Relaxed structures from a DFT study of the etch step (*Si)2SiCl2 + Cl2(g) → (*Si)SiCl3 + *SiCl (Cl2 breaking the Si-Si back bond; once the site has reacted with 1 Cl2) on Si(100)-(2×1), with one Cl on each dimer atom

They can include metastable forms and reference structures, such as a clean host or a free molecule. Learned potentials proposed many of the starting structures, and made any amorphous part.

A slab (Cl8H16Si56), relaxed in r2SCAN+rVV10 with the first 32 atoms held:
80
Lattice="10.8715 0 0 0 10.8715 0 0 0 22.5" pbc="T T F"
H 0.805 0.805 6.004
H 6.24 0.804 6
H 1.913 1.913 6.004
H 7.35 1.914 6
H 3.523 3.523 6.004
H 8.958 3.522 6
H 4.63 4.63 6.004
H 10.068 4.632 6
H 0.804 6.24 6
H 6.241 6.241 6.004
H 1.914 7.35 6
H 7.348 7.348 6.004
H 3.522 8.958 6
H 8.959 8.959 6.004
H 4.632 10.068 6
H 10.066 10.066 6.004
Si 0 0 6.927
Si 5.436 0 6.927
Si 2.718 2.718 6.927
Si 8.154 2.718 6.927
Si 0 5.436 6.927
Si 5.436 5.436 6.927
Si 2.718 8.154 6.927
Si 8.154 8.154 6.927
Si 4.077 1.359 8.286
Si 9.513 1.359 8.286
Si 1.359 4.077 8.286
Si 6.795 4.077 8.286
Si 4.077 6.795 8.286
Si 9.513 6.795 8.286
Si 1.359 9.513 8.286
Si 6.795 9.513 8.286
Si 8.133 0.021 9.643
Si 5.457 2.696 9.641
Si 10.85 2.74 9.642
Si 8.175 5.415 9.642
Si 2.696 5.458 9.642
Si 0.021 8.131 9.642
Si 5.414 8.176 9.642
Si 2.739 10.85 9.643
Si 1.358 1.358 10.923
Si 4.077 4.077 10.922
Si 6.795 6.794 10.921
Si 9.512 9.513 10.922
Si 6.795 1.36 11.076
Si 9.512 4.075 11.075
Si 1.359 6.796 11.076
Si 4.077 9.512 11.077
Si 0 -0.001 12.246
Si 2.717 2.718 12.243
Si 5.436 5.436 12.244
Si 8.153 8.153 12.244
Si 5.436 0 12.472
Si 8.153 2.717 12.473
Si 0 5.435 12.472
Si 2.718 8.153 12.474
Si 9.578 1.292 13.725
Si 4.012 1.424 13.722
Si 1.424 4.012 13.724
Si 6.729 4.142 13.724
Si 4.143 6.73 13.725
Si 9.448 6.859 13.724
Si 6.861 9.446 13.725
Si 1.294 9.578 13.726
Si 2.216 0.503 14.938
Si 0.504 2.214 14.936
Si 4.933 3.22 14.937
Si 3.222 4.932 14.937
Si 7.65 5.939 14.936
Si 5.939 7.651 14.94
Si 10.367 8.657 14.936
Si 8.655 10.369 14.94
Cl 2.717 0.012 16.873
Cl 0.007 2.709 16.872
Cl 5.425 2.722 16.872
Cl 2.728 5.425 16.874
Cl 8.15 5.446 16.871
Cl 5.441 8.142 16.876
Cl 10.861 8.158 16.871
Cl 8.161 10.867 16.875

A slab (Cl10H16Si56), relaxed in r2SCAN+rVV10 with the first 32 atoms held:
82
Lattice="10.8715 0 0 0 10.8715 0 0 0 22.5" pbc="T T F"
H 0.805 0.805 6.004
H 6.24 0.804 6
H 1.913 1.913 6.004
H 7.35 1.914 6
H 3.523 3.523 6.004
H 8.958 3.522 6
H 4.63 4.63 6.004
H 10.068 4.632 6
H 0.804 6.24 6
H 6.241 6.241 6.004
H 1.914 7.35 6
H 7.348 7.348 6.004
H 3.522 8.958 6
H 8.959 8.959 6.004
H 4.632 10.068 6
H 10.066 10.066 6.004
Si 0 0 6.927
Si 5.436 0 6.927
Si 2.718 2.718 6.927
Si 8.154 2.718 6.927
Si 0 5.436 6.927
Si 5.436 5.436 6.927
Si 2.718 8.154 6.927
Si 8.154 8.154 6.927
Si 4.077 1.359 8.286
Si 9.513 1.359 8.286
Si 1.359 4.077 8.286
Si 6.795 4.077 8.286
Si 4.077 6.795 8.286
Si 9.513 6.795 8.286
Si 1.359 9.513 8.286
Si 6.795 9.513 8.286
Si 2.722 0.007 9.625
Si 8.132 0.025 9.637
Si 5.461 2.706 9.642
Si 2.692 5.447 9.642
Si 0.022 8.129 9.637
Si 5.431 8.147 9.625
Si 10.848 2.743 9.667
Si 8.177 5.411 9.666
Si 4.077 4.076 10.931
Si 9.513 9.513 10.907
Si 1.367 1.373 10.963
Si 6.787 6.781 10.961
Si 4.076 9.513 10.973
Si 6.813 1.385 11.068
Si 9.513 4.077 11.129
Si 1.34 6.769 11.068
Si 10.818 0.032 12.244
Si 8.207 8.121 12.243
Si 2.804 2.68 12.296
Si 5.351 5.474 12.294
Si 2.674 8.229 12.352
Si 5.479 10.797 12.351
Si 8.094 2.763 12.543
Si 0.059 5.391 12.543
Si 4.053 1.205 13.668
Si 4.101 6.948 13.665
Si 1.222 9.542 13.656
Si 6.931 9.483 13.654
Si 9.582 1.353 13.771
Si 1.582 3.981 13.808
Si 6.571 4.173 13.807
Si 9.442 6.802 13.771
Si 2.208 0.366 14.901
Si 5.945 7.788 14.899
Si 10.333 8.648 14.935
Si 8.69 10.378 14.933
Si 0.584 2.175 14.972
Si 7.569 5.98 14.971
Si 5.225 2.637 15.085
Si 2.93 5.518 15.083
Cl 6.751 2.089 16.321
Cl 1.405 6.079 16.315
Cl 3.64 2.677 16.482
Cl 4.512 5.474 16.482
Cl 5.526 8.552 16.765
Cl 2.62 10.473 16.768
Cl 0.07 2.59 16.925
Cl 8.084 5.566 16.924
Cl 10.662 8.47 16.96
Cl 8.353 10.556 16.957

A slab (Cl10H16Si56), relaxed in r2SCAN+rVV10 with the first 32 atoms held:
82
Lattice="10.8715 0 0 0 10.8715 0 0 0 27.5" pbc="T T F"
H 0.805 0.805 6.004
H 6.24 0.804 6
H 1.913 1.913 6.004
H 7.35 1.914 6
H 3.523 3.523 6.004
H 8.958 3.522 6
H 4.63 4.63 6.004
H 10.068 4.632 6
H 0.804 6.24 6
H 6.241 6.241 6.004
H 1.914 7.35 6
H 7.348 7.348 6.004
H 3.522 8.958 6
H 8.959 8.959 6.004
H 4.632 10.068 6
H 10.066 10.066 6.004
Si 0 0 6.927
Si 5.436 0 6.927
Si 2.718 2.718 6.927
Si 8.154 2.718 6.927
Si 0 5.436 6.927
Si 5.436 5.436 6.927
Si 2.718 8.154 6.927
Si 8.154 8.154 6.927
Si 4.077 1.359 8.286
Si 9.513 1.359 8.286
Si 1.359 4.077 8.286
Si 6.795 4.077 8.286
Si 4.077 6.795 8.286
Si 9.513 6.795 8.286
Si 1.359 9.513 8.286
Si 6.795 9.513 8.286
Si 2.722 0.007 9.625
Si 8.132 0.025 9.637
Si 5.461 2.706 9.642
Si 2.693 5.447 9.642
Si 0.022 8.128 9.637
Si 5.431 8.147 9.625
Si 10.848 2.743 9.667
Si 8.178 5.411 9.666
Si 4.077 4.076 10.932
Si 9.513 9.513 10.907
Si 1.368 1.373 10.963
Si 6.787 6.781 10.961
Si 4.076 9.513 10.973
Si 6.814 1.385 11.068
Si 9.513 4.077 11.129
Si 1.34 6.769 11.068
Si 10.818 0.032 12.244
Si 8.207 8.121 12.243
Si 2.804 2.679 12.296
Si 5.351 5.474 12.293
Si 2.674 8.229 12.352
Si 5.479 10.796 12.352
Si 8.094 2.763 12.543
Si 0.059 5.391 12.543
Si 4.054 1.204 13.668
Si 4.102 6.948 13.664
Si 1.222 9.542 13.657
Si 6.931 9.483 13.654
Si 9.582 1.352 13.771
Si 1.582 3.981 13.807
Si 6.571 4.173 13.807
Si 9.443 6.802 13.771
Si 2.208 0.366 14.901
Si 5.945 7.788 14.899
Si 10.333 8.648 14.935
Si 8.689 10.379 14.933
Si 0.584 2.174 14.972
Si 7.569 5.98 14.971
Si 5.225 2.637 15.086
Si 2.93 5.518 15.082
Cl 6.751 2.092 16.324
Cl 1.407 6.081 16.314
Cl 3.641 2.677 16.483
Cl 4.513 5.474 16.481
Cl 5.526 8.553 16.764
Cl 2.621 10.472 16.768
Cl 0.069 2.591 16.924
Cl 8.084 5.566 16.924
Cl 10.661 8.471 16.961
Cl 8.352 10.556 16.957

A slab (Cl12H16Si56), relaxed in r2SCAN+rVV10 with the first 32 atoms held:
84
Lattice="10.8715 0 0 0 10.8715 0 0 0 27.5" pbc="T T F"
H 0.805 0.805 6.004
H 6.24 0.804 6
H 1.913 1.913 6.004
H 7.35 1.914 6
H 3.523 3.523 6.004
H 8.958 3.522 6
H 4.63 4.63 6.004
H 10.068 4.632 6
H 0.804 6.24 6
H 6.241 6.241 6.004
H 1.914 7.35 6
H 7.348 7.348 6.004
H 3.522 8.958 6
H 8.959 8.959 6.004
H 4.632 10.068 6
H 10.066 10.066 6.004
Si 0 0 6.927
Si 5.436 0 6.927
Si 2.718 2.718 6.927
Si 8.154 2.718 6.927
Si 0 5.436 6.927
Si 5.436 5.436 6.927
Si 2.718 8.154 6.927
Si 8.154 8.154 6.927
Si 4.077 1.359 8.286
Si 9.513 1.359 8.286
Si 1.359 4.077 8.286
Si 6.795 4.077 8.286
Si 4.077 6.795 8.286
Si 9.513 6.795 8.286
Si 1.359 9.513 8.286
Si 6.795 9.513 8.286
Si 2.723 0.005 9.624
Si 8.132 0.025 9.638
Si 5.462 2.706 9.642
Si 2.692 5.448 9.642
Si 0.022 8.129 9.638
Si 5.431 8.148 9.625
Si 10.847 2.743 9.666
Si 8.177 5.411 9.666
Si 4.077 4.077 10.93
Si 9.513 9.512 10.91
Si 1.365 1.37 10.958
Si 6.788 6.782 10.961
Si 4.077 9.514 10.974
Si 6.814 1.385 11.07
Si 9.511 4.077 11.129
Si 1.339 6.768 11.069
Si 10.819 0.033 12.247
Si 8.208 8.12 12.247
Si 2.803 2.674 12.286
Si 5.35 5.477 12.292
Si 2.674 8.23 12.352
Si 5.48 10.796 12.354
Si 8.094 2.764 12.546
Si 0.057 5.389 12.543
Si 4.053 1.209 13.665
Si 4.098 6.946 13.665
Si 1.223 9.543 13.659
Si 6.931 9.481 13.658
Si 9.581 1.351 13.776
Si 1.582 3.97 13.796
Si 6.57 4.179 13.806
Si 9.444 6.803 13.777
Si 2.211 0.367 14.901
Si 5.942 7.786 14.901
Si 10.335 8.65 14.941
Si 8.69 10.376 14.94
Si 0.585 2.173 14.975
Si 7.567 5.98 14.975
Si 5.228 2.64 15.08
Si 2.907 5.518 15.069
Cl 1.322 6.062 16.233
Cl 6.771 2.074 16.288
Cl 3.67 2.679 16.499
Cl 4.44 5.509 16.512
Cl 5.547 8.554 16.77
Cl 2.638 10.479 16.772
Cl 0.08 2.598 16.928
Cl 8.073 5.562 16.929
Cl 10.683 8.489 16.966
Cl 8.361 10.553 16.966
Cl 2.798 7.73 19.09
Cl 2.454 5.878 19.737

A slab (Cl12H16Si56), relaxed in r2SCAN+rVV10 with the first 32 atoms held:
84
Lattice="10.8715 0 0 0 10.8715 0 0 0 27.5" pbc="T T F"
H 0.805 0.805 6.004
H 6.24 0.804 6
H 1.913 1.913 6.004
H 7.35 1.914 6
H 3.523 3.523 6.004
H 8.958 3.522 6
H 4.63 4.63 6.004
H 10.068 4.632 6
H 0.804 6.24 6
H 6.241 6.241 6.004
H 1.914 7.35 6
H 7.348 7.348 6.004
H 3.522 8.958 6
H 8.959 8.959 6.004
H 4.632 10.068 6
H 10.066 10.066 6.004
Si 0 0 6.927
Si 5.436 0 6.927
Si 2.718 2.718 6.927
Si 8.154 2.718 6.927
Si 0 5.436 6.927
Si 5.436 5.436 6.927
Si 2.718 8.154 6.927
Si 8.154 8.154 6.927
Si 4.077 1.359 8.286
Si 9.513 1.359 8.286
Si 1.359 4.077 8.286
Si 6.795 4.077 8.286
Si 4.077 6.795 8.286
Si 9.513 6.795 8.286
Si 1.359 9.513 8.286
Si 6.795 9.513 8.286
Si 2.724 0.006 9.625
Si 8.131 0.025 9.636
Si 5.461 2.707 9.644
Si 2.693 5.447 9.641
Si 0.022 8.128 9.637
Si 5.432 8.146 9.625
Si 10.847 2.743 9.665
Si 8.175 5.412 9.669
Si 4.077 4.08 10.934
Si 9.512 9.512 10.905
Si 1.367 1.375 10.958
Si 6.782 6.78 10.968
Si 4.081 9.512 10.972
Si 6.815 1.384 11.068
Si 9.512 4.075 11.128
Si 1.342 6.768 11.067
Si 10.818 0.035 12.239
Si 8.206 8.122 12.243
Si 2.802 2.681 12.292
Si 5.344 5.476 12.308
Si 2.678 8.228 12.348
Si 5.482 10.796 12.353
Si 8.096 2.761 12.544
Si 0.061 5.388 12.539
Si 1.225 9.544 13.644
Si 4.049 1.205 13.659
Si 4.092 6.956 13.684
Si 6.934 9.483 13.661
Si 9.585 1.35 13.772
Si 1.581 3.979 13.808
Si 6.572 4.168 13.811
Si 9.443 6.797 13.764
Si 2.212 0.362 14.896
Si 5.951 7.787 14.908
Si 10.342 8.641 14.918
Si 8.7 10.373 14.937
Si 0.587 2.168 14.973
Si 7.573 5.977 14.97
Si 5.224 2.628 15.082
Si 2.93 5.506 15.097
Cl 6.744 2.037 16.305
Cl 1.406 5.973 16.385
Cl 3.645 2.677 16.485
Cl 4.536 5.467 16.466
Cl 5.561 8.543 16.782
Cl 2.644 10.463 16.754
Cl 0.074 2.573 16.929
Cl 8.094 5.558 16.92
Cl 10.706 8.45 16.933
Cl 8.396 10.547 16.967
Cl 2.682 7.493 18.857
Cl 3.593 8.618 20.234

A slab (Cl12H16Si56), relaxed in r2SCAN+rVV10 with the first 32 atoms held:
84
Lattice="10.8715 0 0 0 10.8715 0 0 0 27.5" pbc="T T F"
H 0.805 0.805 6.004
H 6.24 0.804 6
H 1.913 1.913 6.004
H 7.35 1.914 6
H 3.523 3.523 6.004
H 8.958 3.522 6
H 4.63 4.63 6.004
H 10.068 4.632 6
H 0.804 6.24 6
H 6.241 6.241 6.004
H 1.914 7.35 6
H 7.348 7.348 6.004
H 3.522 8.958 6
H 8.959 8.959 6.004
H 4.632 10.068 6
H 10.066 10.066 6.004
Si 0 0 6.927
Si 5.436 0 6.927
Si 2.718 2.718 6.927
Si 8.154 2.718 6.927
Si 0 5.436 6.927
Si 5.436 5.436 6.927
Si 2.718 8.154 6.927
Si 8.154 8.154 6.927
Si 4.077 1.359 8.286
Si 9.513 1.359 8.286
Si 1.359 4.077 8.286
Si 6.795 4.077 8.286
Si 4.077 6.795 8.286
Si 9.513 6.795 8.286
Si 1.359 9.513 8.286
Si 6.795 9.513 8.286
Si 2.721 0.008 9.626
Si 8.132 0.025 9.637
Si 5.46 2.705 9.641
Si 2.692 5.447 9.643
Si 0.022 8.129 9.637
Si 5.429 8.149 9.625
Si 10.85 2.741 9.67
Si 8.181 5.409 9.663
Si 4.074 4.072 10.932
Si 9.514 9.514 10.907
Si 1.368 1.371 10.969
Si 6.793 6.781 10.951
Si 4.072 9.514 10.974
Si 6.812 1.385 11.068
Si 9.514 4.078 11.129
Si 1.339 6.769 11.069
Si 8.206 8.122 12.239
Si 10.819 0.027 12.251
Si 2.804 2.677 12.306
Si 5.363 5.47 12.277
Si 2.67 8.23 12.355
Si 5.475 10.799 12.351
Si 8.093 2.764 12.541
Si 0.057 5.394 12.545
Si 4.123 6.947 13.637
Si 6.931 9.486 13.647
Si 4.054 1.201 13.681
Si 1.215 9.535 13.673
Si 9.581 1.355 13.77
Si 1.583 3.989 13.813
Si 6.569 4.173 13.804
Si 9.436 6.804 13.77
Si 2.202 0.364 14.91
Si 5.946 7.791 14.891
Si 10.315 8.646 14.949
Si 8.682 10.386 14.932
Si 0.584 2.177 14.969
Si 7.565 5.981 14.97
Si 5.221 2.644 15.093
Si 2.956 5.531 15.058
Cl 1.449 6.208 16.244
Cl 6.746 2.136 16.347
Cl 3.627 2.673 16.484
Cl 4.519 5.464 16.476
Cl 5.494 8.559 16.747
Cl 2.578 10.476 16.787
Cl 0.053 2.57 16.93
Cl 8.08 5.569 16.92
Cl 10.582 8.444 16.983
Cl 8.32 10.572 16.951
Cl 10.861 4.975 19.193
Cl 10.746 6.641 20.28

A slab (Cl12H16Si56), relaxed in r2SCAN+rVV10 with the first 32 atoms held:
84
Lattice="10.8715 0 0 0 10.8715 0 0 0 27.5" pbc="T T F"
H 0.805 0.805 6.004
H 6.24 0.804 6
H 1.913 1.913 6.004
H 7.35 1.914 6
H 3.523 3.523 6.004
H 8.958 3.522 6
H 4.63 4.63 6.004
H 10.068 4.632 6
H 0.804 6.24 6
H 6.241 6.241 6.004
H 1.914 7.35 6
H 7.348 7.348 6.004
H 3.522 8.958 6
H 8.959 8.959 6.004
H 4.632 10.068 6
H 10.066 10.066 6.004
Si 0 0 6.927
Si 5.436 0 6.927
Si 2.718 2.718 6.927
Si 8.154 2.718 6.927
Si 0 5.436 6.927
Si 5.436 5.436 6.927
Si 2.718 8.154 6.927
Si 8.154 8.154 6.927
Si 4.077 1.359 8.286
Si 9.513 1.359 8.286
Si 1.359 4.077 8.286
Si 6.795 4.077 8.286
Si 4.077 6.795 8.286
Si 9.513 6.795 8.286
Si 1.359 9.513 8.286
Si 6.795 9.513 8.286
Si 2.723 0.006 9.625
Si 8.131 0.025 9.636
Si 5.461 2.707 9.643
Si 2.693 5.447 9.642
Si 0.022 8.128 9.637
Si 5.432 8.147 9.625
Si 10.848 2.743 9.666
Si 8.176 5.412 9.668
Si 4.077 4.079 10.933
Si 9.512 9.513 10.905
Si 1.368 1.374 10.961
Si 6.783 6.78 10.965
Si 4.079 9.512 10.973
Si 6.814 1.384 11.068
Si 9.512 4.075 11.128
Si 1.341 6.768 11.067
Si 10.818 0.033 12.241
Si 8.206 8.122 12.242
Si 2.805 2.68 12.294
Si 5.346 5.475 12.303
Si 2.676 8.228 12.35
Si 5.481 10.796 12.352
Si 8.095 2.762 12.543
Si 0.06 5.389 12.54
Si 1.224 9.544 13.649
Si 4.052 1.204 13.665
Si 4.097 6.954 13.677
Si 6.932 9.482 13.658
Si 9.584 1.351 13.771
Si 1.581 3.979 13.807
Si 6.572 4.17 13.809
Si 9.442 6.798 13.766
Si 2.211 0.363 14.9
Si 5.949 7.788 14.906
Si 10.337 8.643 14.923
Si 8.696 10.375 14.934
Si 0.586 2.17 14.973
Si 7.571 5.978 14.97
Si 5.227 2.63 15.086
Si 2.933 5.508 15.09
Cl 6.751 2.065 16.316
Cl 1.405 6.005 16.361
Cl 3.645 2.673 16.486
Cl 4.53 5.464 16.468
Cl 5.55 8.544 16.777
Cl 2.632 10.463 16.759
Cl 0.072 2.581 16.927
Cl 8.089 5.563 16.921
Cl 10.686 8.454 16.942
Cl 8.38 10.551 16.961
Cl 2.679 7.487 18.859
Cl 3.631 8.53 20.273

A slab (Cl12H16Si56), relaxed in r2SCAN+rVV10 with the first 32 atoms held:
84
Lattice="10.8715 0 0 0 10.8715 0 0 0 27.5" pbc="T T F"
H 0.805 0.805 6.004
H 6.24 0.804 6
H 1.913 1.913 6.004
H 7.35 1.914 6
H 3.523 3.523 6.004
H 8.958 3.522 6
H 4.63 4.63 6.004
H 10.068 4.632 6
H 0.804 6.24 6
H 6.241 6.241 6.004
H 1.914 7.35 6
H 7.348 7.348 6.004
H 3.522 8.958 6
H 8.959 8.959 6.004
H 4.632 10.068 6
H 10.066 10.066 6.004
Si 0 0 6.927
Si 5.436 0 6.927
Si 2.718 2.718 6.927
Si 8.154 2.718 6.927
Si 0 5.436 6.927
Si 5.436 5.436 6.927
Si 2.718 8.154 6.927
Si 8.154 8.154 6.927
Si 4.077 1.359 8.286
Si 9.513 1.359 8.286
Si 1.359 4.077 8.286
Si 6.795 4.077 8.286
Si 4.077 6.795 8.286
Si 9.513 6.795 8.286
Si 1.359 9.513 8.286
Si 6.795 9.513 8.286
Si 8.145 0.022 9.633
Si 10.858 2.722 9.625
Si 2.714 5.461 9.648
Si 8.095 5.451 9.63
Si 0.064 8.12 9.642
Si 5.409 8.152 9.642
Si 5.453 2.72 9.655
Si 2.745 10.846 9.672
Si 9.411 4.036 10.935
Si 9.569 9.529 10.883
Si 1.399 1.41 10.963
Si 4.122 4.147 10.97
Si 6.733 6.801 11.012
Si 6.779 1.344 11.051
Si 1.415 6.794 11.102
Si 4.061 9.426 11.087
Si 10.753 5.4 12.222
Si 8.188 8.198 12.185
Si 0.064 10.862 12.24
Si 2.788 2.805 12.297
Si 8.135 2.705 12.435
Si 5.447 10.794 12.395
Si 5.374 5.471 12.467
Si 2.794 8.088 12.639
Si 1.159 3.987 13.546
Si 4.028 1.309 13.633
Si 9.474 6.834 13.572
Si 9.575 1.273 13.652
Si 6.969 9.516 13.678
Si 6.774 4.127 13.772
Si 1.336 9.567 13.767
Si 4.25 6.81 14.156
Si 2.194 0.556 14.934
Si 0.449 2.2 14.86
Cl 1.34 5.583 14.91
Si 7.806 5.914 14.92
Si 10.385 8.584 14.851
Si 8.788 10.363 14.912
Si 5.312 2.707 14.956
Si 6.26 7.76 14.999
Cl 3.649 3.558 15.869
Cl 6.325 1.761 16.446
Si 3.638 6.347 16.515
Cl 8.57 5.346 16.74
Cl 0.06 2.838 16.766
Cl 10.744 8.053 16.801
Cl 3.245 8.348 16.796
Cl 8.869 0.004 16.911
Cl 2.625 0.453 16.944
Cl 6.449 8.664 16.855
Cl 5.39 5.756 17.435
Cl 2.275 5.554 17.854

A slab (Cl12H16Si56), relaxed in r2SCAN+rVV10 with the first 32 atoms held:
84
Lattice="10.8715 0 0 0 10.8715 0 0 0 27.5" pbc="T T F"
H 0.805 0.805 6.004
H 6.24 0.804 6
H 1.913 1.913 6.004
H 7.35 1.914 6
H 3.523 3.523 6.004
H 8.958 3.522 6
H 4.63 4.63 6.004
H 10.068 4.632 6
H 0.804 6.24 6
H 6.241 6.241 6.004
H 7.348 7.348 6.004
H 1.914 7.35 6
H 3.522 8.958 6
H 8.959 8.959 6.004
H 4.632 10.068 6
H 10.066 10.066 6.004
Si 0 0 6.927
Si 5.436 0 6.927
Si 2.718 2.718 6.927
Si 8.154 2.718 6.927
Si 0 5.436 6.927
Si 5.436 5.436 6.927
Si 2.718 8.154 6.927
Si 8.154 8.154 6.927
Si 4.077 1.359 8.286
Si 9.513 1.359 8.286
Si 1.359 4.077 8.286
Si 6.795 4.077 8.286
Si 4.077 6.795 8.286
Si 9.513 6.795 8.286
Si 1.359 9.513 8.286
Si 6.795 9.513 8.286
Si 8.129 0.036 9.63
Si 0.006 2.718 9.647
Si 2.714 5.444 9.647
Si 8.114 5.436 9.617
Si 0.052 8.12 9.633
Si 5.41 8.163 9.638
Si 5.453 2.712 9.654
Si 2.738 10.863 9.681
Si 9.401 4.016 10.949
Si 9.556 9.541 10.857
Si 1.44 1.44 11.023
Si 4.106 4.108 10.976
Si 6.751 6.79 10.964
Si 6.781 1.365 11.071
Si 1.382 6.764 11.076
Si 4.067 9.455 11.084
Si 8.179 8.193 12.142
Si 0.035 0.011 12.206
Si 10.737 5.376 12.243
Si 2.855 2.81 12.446
Si 5.414 5.436 12.386
Si 5.425 10.846 12.426
Si 8.121 2.722 12.488
Si 2.758 8.08 12.549
Si 9.465 6.864 13.546
Si 1.148 4.002 13.63
Si 6.953 9.511 13.614
Si 9.571 1.248 13.694
Si 1.338 9.581 13.658
Si 6.738 4.181 13.85
Si 4.175 1.362 13.868
Si 4.255 6.783 13.949
Si 10.423 8.607 14.791
Si 2.238 0.464 14.937
Si 0.481 2.14 14.907
Cl 1.238 5.692 14.937
Si 7.787 6.022 14.929
Si 6.128 7.808 14.917
Si 8.749 10.282 14.89
Si 5.776 2.516 15.31
Cl 7.829 2.352 15.84
Cl 3.175 3.716 16.002
Si 3.799 5.706 16.076
Cl 8.704 5.579 16.722
Cl 0.004 8.175 16.746
Cl 5.541 8.669 16.706
Cl 0.05 2.633 16.858
Cl 8.416 10.389 16.921
Cl 2.47 10.751 16.895
Cl 5.579 5.344 17.079
Cl 5.229 1.864 17.208
Cl 2.777 6.713 17.512
